Relaxed structures from a DFT study of interstitial Cr at the perfect screw dislocation in Si (Fd-3m)

They can include metastable forms and reference structures, such as a clean host or a free molecule. Learned potentials proposed many of the starting structures, and made any amorphous part.

The defect in the dipole's cell (CrSi576, charge +1, net moment 5 μB), relaxed in r2SCAN:
577
Lattice="20.3435 -18.8596 1.9249 19.8426 18.8596 -1.9245 0 0 15.3992" pbc="T T T"
Si 28.892 9.815 -0.957
Si 13.284 8.965 -0.689
Si 26.658 9.072 -0.735
Si 13.279 6.61 -0.625
Si 15.503 9.772 -0.551
Si 24.412 13.009 -0.574
Si 17.762 5.877 -0.46
Si 24.437 5.93 -0.533
Si 19.972 9.041 -0.492
Si 22.193 9.847 -0.534
Si 15.504 12.13 -0.518
Si 22.188 12.205 -0.483
Si 19.979 6.685 -0.449
Si 17.722 12.933 -0.443
Si 17.789 3.523 -0.32
Si 17.701 15.288 -0.312
Si 19.912 16.105 -0.29
Si 13.57 -0.453 0.049
Si 15.734 0.364 -0.029
Si 39.063 0.386 0.01
Si 19.851 18.456 -0.044
Si 5.597 0.441 0.081
Si 24.646 -3.508 0.401
Si 13.504 -2.812 0.359
Si 28.816 0.521 0.411
Si 5.487 2.785 0.358
Si 34.536 3.478 0.391
Si 26.87 -2.704 0.547
Si 32.314 2.666 0.519
Si 11.319 -3.702 0.643
Si 7.719 3.508 0.608
Si 11.307 -6.021 0.718
Si 7.711 5.882 0.704
Si 29.145 -6.673 0.842
Si 30.017 6.672 0.847
Si 30.022 9.032 0.921
Si 9.055 -6.685 1.043
Si 9.926 9.015 0.972
Si 9.926 6.651 1.051
Si 31.36 -5.905 1.185
Si 27.767 5.998 1.167
Si 12.161 9.759 1.192
Si 25.546 9.849 1.237
Si 31.356 -3.529 1.281
Si 27.733 3.675 1.255
Si 14.409 5.845 1.347
Si 25.546 12.214 1.3
Si 6.763 -2.664 1.379
Si 12.204 2.678 1.35
Si 16.631 6.646 1.44
Si 23.321 6.71 1.404
Si 16.625 9.002 1.391
Si 23.318 9.067 1.372
Si 18.846 9.807 1.433
Si 14.38 12.912 1.394
Si 4.544 -3.487 1.501
Si 33.586 -2.801 1.531
Si 25.551 2.791 1.532
Si 14.424 3.487 1.493
Si 21.102 5.905 1.482
Si 18.838 12.162 1.477
Si 21.056 12.969 1.466
Si 10.286 -0.55 1.603
Si 18.912 2.736 1.638
Si 21.122 3.548 1.616
Si 21.028 15.322 1.606
Si 33.486 -0.457 1.821
Si 25.497 0.437 1.843
Si 23.335 -0.387 1.919
Si 2.198 0.416 1.907
Si 12.405 0.354 1.883
Si 18.988 0.385 1.903
Si 35.708 0.362 1.913
Si 16.781 -0.432 1.953
Si 6.676 -0.34 2.028
Si 19.16 -16.122 2.18
Si 21.371 -15.306 2.202
Si 21.276 -3.542 2.21
Si 16.831 -2.785 2.186
Si 21.349 -12.951 2.333
Si 19.088 -6.701 2.338
Si 21.306 -5.896 2.35
Si 14.618 -3.589 2.29
Si 23.487 -2.728 2.258
Si 35.661 2.705 2.266
Si 4.362 3.574 2.285
Si 16.887 -12.217 2.373
Si 23.567 -12.149 2.408
Si 16.877 -9.86 2.424
Si 23.566 -9.792 2.441
Si 19.099 -9.057 2.381
Si 14.632 -5.944 2.42
Si 14.663 -13.02 2.465
Si 25.79 -6.631 2.516
Si 10.155 -2.774 2.511
Si 12.415 -9.09 2.622
Si 25.786 -8.986 2.579
Si 12.417 -6.741 2.63
Si 28.043 -3.5 2.591
Si 31.157 3.492 2.562
Si 28.027 -5.868 2.705
Si 8.814 2.867 2.655
Si 31.155 5.855 2.698
Si 8.711 0.561 2.932
Si 28.786 0.579 2.912
Si 28.893 9.831 2.9
Si 7.935 -5.867 3.035
Si 11.059 5.849 3.044
Si 32.51 -6.75 3.109
Si 28.908 2.888 3.098
Si 26.663 9.075 3.14
Si 7.946 -3.498 3.154
Si 30.25 -2.775 3.226
Si 11.062 3.482 3.183
Si 13.283 6.634 3.231
Si 26.66 6.718 3.151
Si 13.278 8.997 3.167
Si 24.437 5.936 3.326
Si 15.504 9.781 3.3
Si 22.191 9.839 3.312
Si 15.497 12.137 3.332
Si 24.409 12.998 3.264
Si 17.756 5.869 3.388
Si 19.975 6.678 3.397
Si 19.97 9.034 3.355
Si 22.187 12.196 3.363
Si 17.716 12.94 3.409
Si 34.713 -3.591 3.45
Si 3.394 -2.719 3.483
Si 15.563 2.698 3.475
Si 17.779 3.513 3.526
Si 24.446 3.582 3.456
Si 17.693 15.296 3.543
Si 36.926 -2.786 3.553
Si 22.238 2.768 3.563
Si 19.904 16.108 3.565
Si 26.747 -0.348 3.73
Si 3.241 -0.379 3.822
Si 36.879 -0.433 3.787
Si 15.607 0.356 3.829
Si 22.284 0.418 3.829
Si 39.084 0.385 3.836
Si 19.832 18.457 3.832
Si 13.382 -0.459 3.931
Si 20.097 -0.404 3.857
Si 5.407 0.436 3.9
Si 32.506 0.361 3.862
Si 22.496 -16.094 4.101
Si 18.035 -15.344 4.139
Si 17.95 -3.57 4.126
Si 20.16 -2.755 4.104
Si 24.632 -3.493 4.245
Si 13.49 -2.803 4.209
Si 30.397 -0.561 4.15
Si 5.473 2.794 4.21
Si 18.01 -12.987 4.277
Si 24.688 -12.933 4.336
Si 20.23 -12.18 4.267
Si 20.221 -9.823 4.308
Si 15.755 -6.726 4.332
Si 22.436 -6.661 4.3
Si 17.973 -5.925 4.257
Si 34.524 3.491 4.252
Si 13.543 -12.238 4.436
Si 15.759 -9.082 4.364
Si 22.444 -9.02 4.351
Si 24.659 -5.855 4.396
Si 26.852 -2.673 4.366
Si 32.303 2.684 4.391
Si 26.911 -12.152 4.507
Si 13.541 -9.886 4.501
Si 26.911 -9.798 4.52
Si 11.258 -3.526 4.458
Si 7.658 3.683 4.495
Si 11.267 -5.9 4.554
Si 7.67 6.002 4.569
Si 29.148 -6.689 4.695
Si 30.02 6.659 4.689
Si 29.14 -9.047 4.767
Si 9.93 9.023 4.823
Si 30.021 9.021 4.765
Si 9.051 -6.666 4.902
Si 9.922 6.665 4.896
Si 31.4 -6.026 5.019
Si 27.8 5.905 5.034
Si 31.414 -3.707 5.093
Si 27.797 3.538 5.13
Si 12.159 9.774 5.07
Si 25.531 9.872 5.086
Si 6.773 -2.697 5.199
Si 12.214 2.648 5.228
Si 14.409 5.832 5.194
Si 16.626 9 5.239
Si 23.312 9.07 5.223
Si 25.532 12.226 5.153
Si 4.551 -3.504 5.338
Si 14.433 3.469 5.347
Si 21.095 5.909 5.332
Si 16.631 6.641 5.29
Si 23.312 6.714 5.255
Si 18.849 9.805 5.281
Si 18.843 12.163 5.322
Si 14.382 12.912 5.255
Si 21.063 12.972 5.313
Si 33.597 -2.813 5.38
Si 25.573 2.792 5.379
Si 8.691 0.531 5.452
Si 18.904 2.737 5.485
Si 21.114 3.554 5.463
Si 21.039 15.328 5.451
Si 33.668 -0.455 5.695
Si 6.572 -0.373 5.733
Si 18.969 0.386 5.731
Si 25.659 0.447 5.66
Si 16.779 -0.434 5.759
Si 23.444 -0.376 5.76
Si 2.196 0.413 5.807
Si 35.832 0.361 5.77
Si 12.303 0.323 5.877
Si 19.168 -16.125 6.025
Si 21.379 -15.315 6.048
Si 16.825 -2.785 6.027
Si 14.614 -3.594 6.135
Si 21.284 -3.533 6.063
Si 23.499 -2.718 6.113
Si 35.679 2.702 6.106
Si 4.359 3.572 6.141
Si 21.355 -12.959 6.181
Si 16.886 -12.211 6.226
Si 19.1 -9.051 6.233
Si 19.092 -6.695 6.192
Si 21.311 -5.889 6.201
Si 14.665 -13.012 6.324
Si 23.574 -12.157 6.258
Si 16.879 -9.854 6.276
Si 23.565 -9.801 6.29
Si 14.632 -5.948 6.261
Si 12.409 -9.087 6.444
Si 25.792 -9.02 6.422
Si 12.409 -6.73 6.432
Si 25.785 -6.658 6.358
Si 28.007 -3.507 6.407
Si 8.822 2.753 6.362
Si 31.128 3.488 6.431
Si 28.009 -5.874 6.546
Si 10.164 -2.883 6.505
Si 31.139 5.856 6.552
Si 30.376 -0.592 6.65
Si 28.891 9.818 6.744
Si 10.268 -0.578 6.781
Si 7.918 -5.862 6.894
Si 30.254 -2.895 6.933
Si 11.042 5.845 6.887
Si 32.504 -6.731 7.006
Si 7.917 -3.497 7.033
Si 11.03 3.477 7.005
Si 26.649 6.734 6.96
Si 13.284 8.965 7.011
Si 26.656 9.081 6.968
Si 28.915 2.776 7.059
Si 13.279 6.609 7.075
Si 15.504 9.772 7.149
Si 24.413 13.007 7.126
Si 17.762 5.877 7.24
Si 24.436 5.935 7.168
Si 19.973 9.041 7.208
Si 22.194 9.847 7.165
Si 15.504 12.13 7.182
Si 22.189 12.205 7.216
Si 34.708 -3.594 7.306
Si 3.415 -2.721 7.325
Si 15.58 2.706 7.334
Si 24.442 3.581 7.294
Si 19.98 6.684 7.251
Si 17.722 12.933 7.257
Si 36.918 -2.784 7.415
Si 22.234 2.769 7.403
Si 17.79 3.523 7.381
Si 17.702 15.288 7.388
Si 19.912 16.104 7.41
Si 32.397 0.321 7.567
Si 22.283 0.416 7.639
Si 13.571 -0.452 7.75
Si 3.372 -0.378 7.681
Si 20.078 -0.404 7.688
Si 26.648 -0.38 7.692
Si 36.872 -0.435 7.686
Si 15.736 0.365 7.673
Si 39.062 0.386 7.712
Si 19.851 18.456 7.657
Si 5.597 0.44 7.781
Si 28.763 0.542 7.895
Si 22.49 -16.093 7.962
Si 18.045 -15.338 7.984
Si 17.941 -3.565 7.973
Si 20.152 -2.754 7.95
Si 18.015 -12.985 8.123
Si 20.233 -12.18 8.113
Si 22.435 -6.666 8.149
Si 17.966 -5.921 8.106
Si 24.637 -3.51 8.093
Si 13.505 -2.811 8.059
Si 5.487 2.784 8.058
Si 34.529 3.472 8.087
Si 24.69 -12.932 8.195
Si 20.223 -9.825 8.156
Si 15.754 -9.081 8.215
Si 22.444 -9.022 8.198
Si 15.746 -6.724 8.183
Si 24.658 -5.868 8.241
Si 26.856 -2.701 8.234
Si 32.311 2.646 8.205
Si 13.529 -12.227 8.287
Si 13.525 -9.863 8.348
Si 11.319 -3.701 8.344
Si 7.719 3.507 8.308
Si 26.905 -12.133 8.405
Si 26.908 -9.782 8.397
Si 11.308 -6.02 8.418
Si 7.711 5.882 8.403
Si 29.143 -6.676 8.538
Si 30.018 6.674 8.543
Si 29.143 -9.04 8.618
Si 30.024 9.033 8.62
Si 9.056 -6.683 8.744
Si 9.926 9.014 8.671
Si 9.926 6.65 8.75
Si 31.359 -5.91 8.885
Si 27.749 3.691 8.937
Si 27.767 6.01 8.867
Si 12.161 9.758 8.893
Si 25.546 9.85 8.942
Si 31.353 -3.537 8.974
Si 14.409 5.845 9.047
Si 25.546 12.215 9.003
Si 6.763 -2.665 9.078
Si 12.204 2.678 9.05
Si 16.631 6.646 9.14
Si 23.32 6.714 9.104
Si 16.626 9.002 9.091
Si 23.317 9.07 9.073
Si 18.846 9.807 9.133
Si 14.38 12.911 9.095
Si 4.545 -3.488 9.201
Si 33.582 -2.806 9.233
Si 25.564 2.813 9.224
Si 14.424 3.487 9.193
Si 21.103 5.906 9.183
Si 18.839 12.162 9.176
Si 21.056 12.968 9.165
Si 10.286 -0.549 9.303
Si 18.914 2.736 9.34
Si 21.124 3.55 9.316
Si 21.029 15.322 9.306
Si 33.473 -0.462 9.515
Si 25.497 0.46 9.523
Si 23.339 -0.383 9.62
Si 2.198 0.415 9.607
Si 12.405 0.354 9.583
Si 18.989 0.387 9.607
Si 35.698 0.359 9.614
Si 16.782 -0.431 9.657
Si 6.676 -0.34 9.728
Si 19.159 -16.123 9.88
Si 21.37 -15.307 9.902
Si 21.276 -3.541 9.909
Si 16.832 -2.784 9.886
Si 21.348 -12.952 10.032
Si 19.088 -6.701 10.038
Si 21.306 -5.896 10.049
Si 14.619 -3.589 9.99
Si 23.487 -2.726 9.954
Si 35.658 2.703 9.963
Si 4.362 3.573 9.985
Si 16.884 -12.22 10.072
Si 23.567 -12.151 10.108
Si 16.876 -9.862 10.123
Si 23.564 -9.793 10.14
Si 19.098 -9.058 10.081
Si 14.633 -5.943 10.12
Si 14.66 -13.025 10.161
Si 25.786 -6.635 10.213
Si 10.155 -2.773 10.211
Si 31.161 3.479 10.248
Si 12.416 -9.088 10.321
Si 25.784 -8.99 10.277
Si 12.418 -6.74 10.33
Si 28.026 -3.508 10.277
Si 28.023 -5.875 10.402
Si 28.816 0.542 10.404
Si 8.813 2.867 10.355
Si 31.154 5.846 10.391
Si 8.711 0.561 10.631
Si 28.895 9.831 10.599
Si 7.935 -5.866 10.735
Si 11.059 5.849 10.744
Si 32.509 -6.75 10.809
Si 28.915 2.851 10.766
Si 26.666 9.073 10.846
Si 7.947 -3.497 10.854
Si 30.232 -2.796 10.916
Si 11.061 3.482 10.883
Si 13.283 6.634 10.931
Si 26.664 6.713 10.854
Si 13.278 8.996 10.867
Si 24.437 5.942 11.027
Si 15.504 9.78 11
Si 22.191 9.84 11.013
Si 15.498 12.136 11.032
Si 24.409 12.999 10.966
Si 34.713 -3.593 11.149
Si 24.448 3.59 11.147
Si 17.755 5.87 11.088
Si 19.974 6.679 11.097
Si 19.97 9.035 11.056
Si 22.187 12.197 11.064
Si 17.717 12.94 11.109
Si 3.395 -2.719 11.183
Si 15.563 2.698 11.175
Si 17.778 3.514 11.226
Si 17.694 15.296 11.242
Si 36.925 -2.786 11.253
Si 22.242 2.77 11.263
Si 19.905 16.108 11.264
Si 26.767 -0.379 11.374
Si 3.242 -0.379 11.522
Si 36.875 -0.433 11.486
Si 15.606 0.356 11.53
Si 22.296 0.419 11.531
Si 39.082 0.385 11.536
Si 19.833 18.458 11.531
Si 13.38 -0.459 11.631
Si 20.104 -0.403 11.561
Si 5.407 0.436 11.599
Si 32.496 0.36 11.567
Si 22.496 -16.095 11.801
Si 18.033 -15.345 11.838
Si 17.951 -3.57 11.826
Si 20.162 -2.755 11.805
Si 30.376 -0.564 11.761
Si 24.626 -3.5 11.941
Si 13.49 -2.803 11.908
Si 5.473 2.794 11.91
Si 34.525 3.489 11.95
Si 18.008 -12.989 11.976
Si 24.688 -12.933 12.035
Si 20.228 -12.182 11.967
Si 20.22 -9.824 12.008
Si 15.755 -6.727 12.032
Si 22.435 -6.663 11.999
Si 17.974 -5.925 11.957
Si 13.542 -12.243 12.132
Si 15.759 -9.084 12.064
Si 22.443 -9.021 12.05
Si 24.659 -5.861 12.095
Si 26.848 -2.69 12.065
Si 32.301 2.684 12.086
Si 26.911 -12.152 12.207
Si 13.54 -9.889 12.199
Si 26.911 -9.797 12.219
Si 11.258 -3.526 12.158
Si 7.658 3.684 12.195
Si 11.267 -5.9 12.254
Si 7.67 6.003 12.269
Si 29.147 -6.689 12.393
Si 30.029 6.655 12.384
Si 29.14 -9.047 12.466
Si 9.93 9.024 12.523
Si 30.021 9.019 12.463
Si 9.051 -6.666 12.602
Si 9.922 6.666 12.596
Si 31.399 -6.022 12.719
Si 27.816 5.89 12.733
Si 31.412 -3.701 12.789
Si 27.81 3.5 12.827
Si 12.158 9.776 12.769
Si 25.531 9.872 12.788
Si 6.773 -2.696 12.899
Si 12.213 2.648 12.927
Si 14.408 5.832 12.894
Si 16.626 9 12.939
Si 23.312 9.07 12.924
Si 25.532 12.226 12.855
Si 4.551 -3.503 13.039
Si 14.432 3.469 13.046
Si 21.094 5.909 13.032
Si 16.63 6.641 12.99
Si 23.311 6.713 12.956
Si 18.848 9.806 12.981
Si 18.843 12.163 13.022
Si 14.383 12.913 12.954
Si 21.063 12.972 13.013
Si 33.597 -2.813 13.08
Cr 28.452 0.7 13.139
Si 25.567 2.798 13.076
Si 8.691 0.531 13.152
Si 18.904 2.737 13.184
Si 21.114 3.554 13.162
Si 21.039 15.329 13.151
Si 33.662 -0.455 13.397
Si 6.572 -0.373 13.433
Si 18.969 0.385 13.43
Si 25.687 0.451 13.355
Si 16.779 -0.435 13.458
Si 23.459 -0.391 13.461
Si 2.197 0.414 13.506
Si 35.828 0.362 13.469
Si 12.301 0.323 13.577
Si 19.167 -16.125 13.725
Si 21.379 -15.315 13.747
Si 16.824 -2.785 13.726
Si 14.614 -3.594 13.834
Si 21.285 -3.533 13.764
Si 23.506 -2.729 13.817
Si 35.678 2.703 13.806
Si 4.359 3.573 13.84
Si 21.355 -12.959 13.88
Si 16.886 -12.212 13.925
Si 19.1 -9.052 13.933
Si 19.092 -6.695 13.892
Si 21.313 -5.89 13.902
Si 14.663 -13.014 14.023
Si 23.574 -12.156 13.958
Si 16.878 -9.855 13.975
Si 23.566 -9.8 13.989
Si 14.632 -5.949 13.96
Si 12.41 -9.089 14.143
Si 25.793 -9.019 14.122
Si 12.409 -6.732 14.131
Si 25.786 -6.657 14.059
Si 28.006 -3.508 14.11
Si 8.822 2.754 14.061
Si 31.143 3.495 14.13
Si 28.011 -5.876 14.246
Si 10.164 -2.883 14.204
Si 31.142 5.863 14.255
Si 10.267 -0.578 14.481
Si 30.381 -0.579 14.451
Si 7.918 -5.862 14.594
Si 30.253 -2.893 14.63
Si 11.042 5.845 14.586
Si 32.504 -6.728 14.706
Si 7.916 -3.497 14.733
Si 11.03 3.477 14.705
Si 26.654 6.721 14.657
Si 28.951 2.759 14.805
Si 34.71 -3.593 15.005
Si 3.414 -2.72 15.025
Si 15.579 2.706 15.033
Si 24.44 3.575 15.001
Si 36.92 -2.784 15.113
Si 22.231 2.766 15.101
Si 32.417 0.346 15.278
Si 22.291 0.414 15.337
Si 3.372 -0.377 15.38
Si 20.082 -0.406 15.382
Si 26.689 -0.378 15.42
Si 36.874 -0.434 15.383
Si 22.49 -16.092 15.661
Si 18.045 -15.338 15.683
Si 17.941 -3.565 15.673
Si 20.153 -2.755 15.651
Si 18.015 -12.984 15.823
Si 20.234 -12.179 15.812
Si 22.438 -6.664 15.85
Si 17.966 -5.921 15.806
Si 24.69 -12.931 15.895
Si 20.224 -9.824 15.856
Si 15.754 -9.08 15.915
Si 22.445 -9.021 15.898
Si 15.746 -6.724 15.883
Si 24.662 -5.867 15.944
Si 13.533 -12.226 15.987
Si 13.526 -9.862 16.048
Si 26.906 -12.131 16.105
Si 26.909 -9.781 16.097
Si 29.144 -9.038 16.318
